Relaxed structures: P4132 Ta3Al2C(100) on Fm-3m HfN(100)

1 cell of Ta3Al2C(100) on 5 of HfN(100), with [001] along [01-3]; the film is strained by +1.3% and +1.3% in the plane and −0.8% along its normal. The learned potential PET-MAD placed the film on the substrate, for up to three pairs of terminations. DFT then relaxed up to 6 Å on each side of the interface, with the rest of the substrate held and the rest of the film rigid, and the same atoms of each slab alone.

The interface (14 Al, 7 C, 30 Hf, 30 N and 21 Ta atoms), relaxed in r2SCAN+rVV10:
102
Lattice="3.192 6.3839 0 -6.3839 3.192 0 0 0 38.4" pbc="T T F"
N -6.377 3.192 6.815
N -3.185 3.192 6.815
N 0.007 3.192 6.815
N -3.185 6.384 6.815
N 0.007 6.384 6.815
Hf -1.591 1.596 7.016
Hf -4.783 4.788 7.016
Hf -1.591 4.788 7.016
Hf 1.601 4.788 7.016
Hf -1.591 7.98 7.016
N -1.592 1.595 9.155
Hf -6.382 3.191 9.176
Hf -3.19 3.191 9.176
Hf 0.002 3.191 9.176
N -4.784 4.787 9.155
N -1.592 4.787 9.155
N 1.6 4.787 9.155
Hf -3.19 6.383 9.176
Hf 0.002 6.383 9.176
N -1.592 7.979 9.155
N 0 0 11.428
Hf -1.596 1.596 11.428
N -3.192 3.192 11.428
N 0 3.192 11.428
Hf -4.788 4.788 11.428
Hf -1.596 4.788 11.428
Hf 1.596 4.788 11.428
N -3.192 6.384 11.428
N 0 6.384 11.428
Hf -1.596 7.98 11.428
N 1.595 4.785 13.644
N -1.594 1.599 13.688
Hf -3.189 3.199 13.719
Hf 0.015 3.194 13.709
N -4.787 4.786 13.695
N -1.596 4.786 13.668
Hf -3.19 6.388 13.695
Hf -0.007 6.38 13.713
N -1.59 7.982 13.685
Hf -3.194 9.565 13.706
Hf 1.605 4.774 15.911
Hf -1.582 1.604 15.982
N -6.375 3.203 15.99
N -3.18 3.179 16.037
N -0.001 3.186 16.013
Hf -4.769 4.793 15.999
Hf -1.603 4.785 15.955
N -3.19 6.373 16.016
N 0.007 6.385 16.023
Hf -1.597 7.964 16.003
N 1.572 4.825 18.016
N -1.564 4.763 18.134
N -1.562 7.938 18.141
N -1.574 1.617 18.172
N -4.798 4.739 18.18
Hf -0.018 6.3 18.284
Hf -3.218 9.51 18.279
Hf 0.053 3.199 18.386
Hf -3.135 3.265 18.361
Hf -3.289 6.427 18.607
C 1.417 3.46 20.248
Al -1.561 1.455 20.288
Ta -1.397 7.981 20.297
Ta -4.984 4.536 20.484
Ta 2.409 5.102 21.102
Al -2.218 5.541 21.162
C -5.246 2.89 21.84
Ta -0.089 3.567 21.787
Al 0.134 6.484 22.105
Ta -3.072 3.112 22.201
Ta -0.215 0.946 22.948
Al -4.118 5.814 23.066
C -1.273 2.799 23.461
Ta -2.074 7.832 23.452
Al 1.428 5.014 23.821
Ta -1.529 4.933 23.999
Ta -2.565 1.455 24.651
Al -4.274 3.869 24.826
Ta 0.092 2.797 25.198
C -1.248 6.757 25.215
Al 2.918 6.267 25.587
Ta -3.383 6.498 25.772
Ta 0.099 5.481 26.396
Al -2.318 3.769 26.562
Ta -1.236 8.126 26.938
C 1.155 3.606 26.961
Al -1.53 1.377 27.343
Ta -4.965 4.66 27.521
Ta 2.447 4.955 28.144
Al -2.25 5.706 28.336
C -5.244 2.827 28.697
Ta -0.214 3.634 28.709
Al 0.142 6.486 29.104
Ta -3.097 3.09 29.196
Ta -0.186 0.98 29.898
Al -4.174 5.831 30.179
Ta -2.053 7.782 30.277
C -1.23 2.801 30.517
Ta -1.565 4.837 30.934
Al 1.467 5.22 30.948
Ta -2.65 1.535 31.451
Al -4.335 3.667 31.729

The strained slab of P4132 Ta3Al2C(100) alone (14 Al, 7 C and 21 Ta atoms), relaxed in r2SCAN+rVV10:
42
Lattice="3.192 6.3839 0 -6.3839 3.192 0 0 0 25.6" pbc="T T F"
Ta -1.173 8.057 7.053
Al -1.515 1.499 7.192
Ta -5.134 4.5 7.338
C -4.596 6.426 7.513
Ta 2.522 5.105 7.889
Al -2.415 5.741 7.881
C -5.218 2.81 8.584
Ta -0.111 3.566 8.621
Al 0.122 6.461 8.842
Ta -3.096 3.145 9.013
Ta -0.162 0.924 9.76
Al -4.134 5.839 9.83
C -1.271 2.789 10.239
Ta -2.046 7.824 10.255
Al 1.445 5.039 10.608
Ta -1.545 4.952 10.797
Ta -2.534 1.48 11.445
Al -4.249 3.89 11.621
Ta 0.13 2.822 11.983
C -1.203 6.763 12.004
Al 2.945 6.278 12.38
Ta -3.355 6.509 12.565
Ta 0.127 5.492 13.189
Al -2.291 3.78 13.355
Ta -1.208 8.137 13.731
C 1.183 3.617 13.754
Al -1.502 1.388 14.137
Ta -4.937 4.671 14.314
Ta 2.475 4.966 14.937
Al -2.222 5.717 15.129
C -5.216 2.838 15.49
Ta -0.186 3.645 15.502
Al 0.17 6.497 15.898
Ta -3.07 3.101 15.989
Ta -0.158 0.991 16.691
Al -4.146 5.843 16.972
Ta -2.025 7.793 17.07
C -1.203 2.812 17.31
Ta -1.538 4.848 17.727
Al 1.495 5.231 17.741
Ta -2.622 1.546 18.244
Al -4.307 3.678 18.523

The interface (14 Al, 7 C, 30 Hf, 30 N and 21 Ta atoms), relaxed in r2SCAN+rVV10:
102
Lattice="3.192 6.3839 0 -6.3839 3.192 0 0 0 38.4" pbc="T T F"
N -6.377 3.192 6.894
N -3.185 3.192 6.894
N 0.007 3.192 6.894
N -3.185 6.384 6.894
N 0.007 6.384 6.894
Hf -1.591 1.596 7.096
Hf -4.783 4.788 7.096
Hf -1.591 4.788 7.096
Hf 1.601 4.788 7.096
Hf -1.591 7.98 7.096
N -1.592 1.595 9.234
N -4.784 4.787 9.234
N -1.592 4.787 9.234
N 1.6 4.787 9.234
N -1.592 7.979 9.234
Hf -6.382 3.191 9.255
Hf -3.19 3.191 9.255
Hf 0.002 3.191 9.255
Hf -3.19 6.383 9.255
Hf 0.002 6.383 9.255
N 0 0 11.507
Hf -1.596 1.596 11.507
N -3.192 3.192 11.507
N 0 3.192 11.507
Hf -4.788 4.788 11.507
Hf -1.596 4.788 11.507
Hf 1.596 4.788 11.507
N -3.192 6.384 11.507
N 0 6.384 11.507
Hf -1.596 7.98 11.507
N -4.786 4.793 13.743
N -1.602 7.975 13.741
N -1.599 1.594 13.761
Hf -3.196 3.192 13.789
Hf -0.003 3.193 13.789
N -1.6 4.792 13.786
N 1.596 4.785 13.778
Hf -3.192 6.388 13.777
Hf 0.003 6.382 13.795
Hf -3.192 9.573 13.776
Hf -4.803 4.785 16.03
Hf -1.615 7.994 16.031
N -0.002 0.003 16.097
Hf -1.594 1.578 16.052
N -3.204 3.193 16.068
N -0.006 3.202 16.075
Hf -1.619 4.794 16.101
Hf 1.62 4.798 16.098
N -3.197 6.381 16.081
N -0.01 6.376 16.1
N -1.601 1.585 18.205
N -4.76 4.82 18.159
N 1.608 4.808 18.236
N -1.638 7.937 18.152
N -1.649 4.784 18.339
Hf 0.008 3.138 18.357
Hf -3.235 3.213 18.359
Hf -0.064 6.431 18.387
Hf -3.202 6.382 18.647
Hf -6.282 3.192 18.68
Al -1.796 1.621 20.312
Ta 1.361 4.934 20.381
Ta -1.545 4.482 20.62
C -2.915 8.461 20.642
Al 0.591 2.337 21.075
Ta -4.234 2.986 21.267
Ta -3.113 6.592 21.831
Al -0.187 6.666 21.96
C -2.889 4.397 22.374
Ta 2.673 6.318 22.478
Al 0.587 4.272 22.893
Ta -1.797 2.562 23.018
Ta -4.7 4.712 23.588
Al -1.415 8.124 23.775
C -0.463 1.276 24.211
Ta -1.798 5.25 24.158
Al -3.799 7.348 24.554
Ta 0.854 6.576 24.743
Ta -0.169 3.107 25.387
Al -3.139 3.019 25.553
Ta -6.03 3.377 25.931
C -0.459 5.231 25.932
Al -3.932 5.402 26.309
Ta -1.514 7.112 26.492
Ta 1.399 4.933 27.081
Al -1.889 1.536 27.301
Ta -1.529 4.416 27.683
C -2.819 8.383 27.676
Al 0.492 2.339 28.059
Ta -4.164 3.123 28.267
Ta -3.187 6.533 28.829
Al -0.185 6.668 29.036
Ta 2.684 6.262 29.332
C -2.933 4.383 29.504
Al 0.579 4.269 29.847
Ta -1.75 2.548 29.99
Ta -4.914 4.766 30.579
Ta -1.786 5.351 30.915
Al -1.257 8.16 30.927
C -0.505 1.148 31.133
Al -3.792 7.29 31.52
Ta 1.018 6.516 31.568

The strained slab of P4132 Ta3Al2C(100) alone (14 Al, 7 C and 21 Ta atoms), relaxed in r2SCAN+rVV10:
42
Lattice="3.192 6.3839 0 -6.3839 3.192 0 0 0 25.6" pbc="T T F"
Ta 1.454 5.09 7.132
Al -1.881 1.598 7.161
C -2.991 8.479 7.566
Al 0.642 2.398 7.81
Ta -1.484 4.336 7.837
Ta -4.337 2.919 8.148
Ta -3.12 6.57 8.688
Al -0.227 6.64 8.862
C -2.989 4.392 9.23
Ta 2.634 6.304 9.362
Al 0.599 4.27 9.69
Ta -1.869 2.532 9.895
Ta -4.717 4.681 10.454
Al -1.46 8.115 10.658
Ta -1.828 5.234 11.014
C -0.48 1.292 11.057
Al -3.843 7.329 11.409
Ta 0.816 6.564 11.619
Ta -0.195 3.1 12.261
Al -3.174 3.013 12.42
Ta -6.064 3.37 12.798
C -0.493 5.225 12.8
Al -3.966 5.395 13.176
Ta -1.548 7.105 13.359
Ta 1.365 4.927 13.948
Al -1.923 1.529 14.168
Ta -1.563 4.409 14.55
C -2.853 8.377 14.543
Al 0.458 2.333 14.926
Ta -4.198 3.116 15.134
Ta -3.221 6.526 15.696
Al -0.219 6.662 15.903
Ta 2.65 6.255 16.199
C -2.967 4.376 16.371
Al 0.544 4.262 16.714
Ta -1.784 2.542 16.857
Ta -4.948 4.76 17.446
Ta -1.82 5.344 17.782
Al -1.291 8.153 17.794
C -0.539 1.142 18
Ta 0.984 6.509 18.435
Al -3.826 7.283 18.387

The interface (14 Al, 7 C, 30 Hf, 30 N and 21 Ta atoms), relaxed in r2SCAN+rVV10:
102
Lattice="3.192 6.3839 0 -6.3839 3.192 0 0 0 38.4" pbc="T T F"
N -6.377 3.192 6.942
N -3.185 3.192 6.942
N 0.007 3.192 6.942
N -3.185 6.384 6.942
N 0.007 6.384 6.942
Hf -1.591 1.596 7.143
Hf -4.783 4.788 7.143
Hf -1.591 4.788 7.143
Hf 1.601 4.788 7.143
Hf -1.591 7.98 7.143
N -1.592 1.595 9.281
Hf -6.382 3.191 9.302
Hf -3.19 3.191 9.302
Hf 0.002 3.191 9.302
N -4.784 4.787 9.281
N -1.592 4.787 9.281
N 1.6 4.787 9.281
Hf -3.19 6.383 9.302
Hf 0.002 6.383 9.302
N -1.592 7.979 9.281
N 0 0 11.554
Hf -1.596 1.596 11.554
N -3.192 3.192 11.554
N 0 3.192 11.554
Hf -4.788 4.788 11.554
Hf -1.596 4.788 11.554
Hf 1.596 4.788 11.554
N -3.192 6.384 11.554
N 0 6.384 11.554
Hf -1.596 7.98 11.554
N -1.595 1.596 13.787
Hf -6.372 3.195 13.827
Hf -3.2 3.192 13.823
Hf -0.003 3.186 13.83
N -4.785 4.793 13.805
N -1.594 4.791 13.824
N 1.596 4.785 13.81
Hf -3.194 6.383 13.834
Hf 0.005 6.392 13.828
N -1.598 7.974 13.787
Hf -1.598 1.598 16.063
N 0.003 3.191 16.113
Hf -4.786 4.761 16.099
Hf -1.62 4.785 16.129
Hf 1.611 4.787 16.107
N -3.189 6.388 16.125
N -0.004 6.385 16.09
Hf -1.582 8.012 16.066
N -3.184 3.195 16.159
N 3.186 6.384 16.151
N -1.595 1.585 18.217
N -4.788 4.723 18.25
N -1.599 8.012 18.233
N 1.59 4.781 18.26
Hf -0.079 3.177 18.393
N -1.607 4.804 18.358
Hf -3.122 6.439 18.412
Hf 0.003 6.411 18.35
Hf -3.148 3.117 18.64
Hf 3.17 6.392 18.557
Al -4.759 4.845 20.208
Ta 1.529 4.481 20.395
Ta -1.684 5.165 20.677
Al 0.669 7.029 21.036
C -2.845 7.084 21.129
Ta -0.487 2.76 21.542
Al -3.371 3.058 21.665
Ta -3.111 9.261 21.864
Ta -4.138 5.913 22.621
Al 0.473 5.109 22.792
Ta -1.525 7.165 23.021
C 0.39 1.583 23.099
Al -1.908 4.3 23.474
Ta -1.776 1.312 23.665
Ta -4.692 3.48 24.26
Al 2.475 4.985 24.454
C -0.46 8.003 24.814
Ta 0.352 2.963 24.851
Al -3.121 5.796 25.237
Ta -0.173 5.881 25.414
Ta -2.343 2.971 26.032
Al -0.628 0.551 26.216
C -0.467 4.023 26.595
Ta -1.799 8.029 26.594
Al -4.63 4.534 26.963
Ta 1.677 4.288 27.14
Ta -1.831 5.317 27.773
Al 0.623 7.039 27.951
Ta -0.506 2.673 28.32
C -2.896 7.206 28.345
Al -3.344 3.054 28.739
Ta -3.141 9.353 28.86
Ta -4.156 5.818 29.54
Al 0.477 5.102 29.682
C 0.322 1.611 30.005
Ta -1.472 7.243 29.968
Al -1.993 4.325 30.645
Ta -1.729 1.247 30.701
C -3.506 2.071 31.297
Ta -4.98 3.484 31.291
Al -3.889 8.053 31.421
Ta 0.299 3.02 31.52

The strained slab of P4132 Ta3Al2C(100) alone (14 Al, 7 C and 21 Ta atoms), relaxed in r2SCAN+rVV10:
42
Lattice="3.192 6.3839 0 -6.3839 3.192 0 0 0 25.6" pbc="T T F"
Al -4.772 4.678 7.046
Ta 1.641 4.138 7.358
Ta -1.849 5.35 7.86
Al 0.721 6.865 7.893
C -2.815 7.195 8.232
Ta -0.49 2.72 8.521
Al -3.364 3.023 8.611
Ta -3.143 9.249 8.919
Ta -4.146 5.888 9.63
Al 0.494 5.069 9.712
Ta -1.503 7.162 10.049
C 0.382 1.585 10.078
Al -1.888 4.277 10.469
Ta -1.784 1.285 10.634
Ta -4.701 3.476 11.281
Al 2.464 4.981 11.462
Ta 0.356 2.949 11.85
C -0.44 8.003 11.83
Al -3.112 5.789 12.242
Ta -0.163 5.874 12.411
Ta -2.334 2.971 13.034
Al -0.619 0.551 13.218
C -0.458 4.022 13.597
Ta -1.791 8.029 13.595
Al -4.621 4.534 13.965
Ta 1.686 4.288 14.142
Ta -1.822 5.317 14.775
Al 0.632 7.038 14.952
Ta -0.497 2.673 15.321
C -2.887 7.205 15.346
Al -3.335 3.054 15.74
Ta -3.132 9.353 15.862
Ta -4.147 5.818 16.541
Al 0.486 5.101 16.683
C 0.331 1.611 17.006
Ta -1.463 7.243 16.97
Al -1.984 4.324 17.647
Ta -1.72 1.247 17.703
C -3.498 2.07 18.299
Ta -4.971 3.483 18.293
Al -3.88 8.053 18.422
Ta 0.308 3.02 18.522
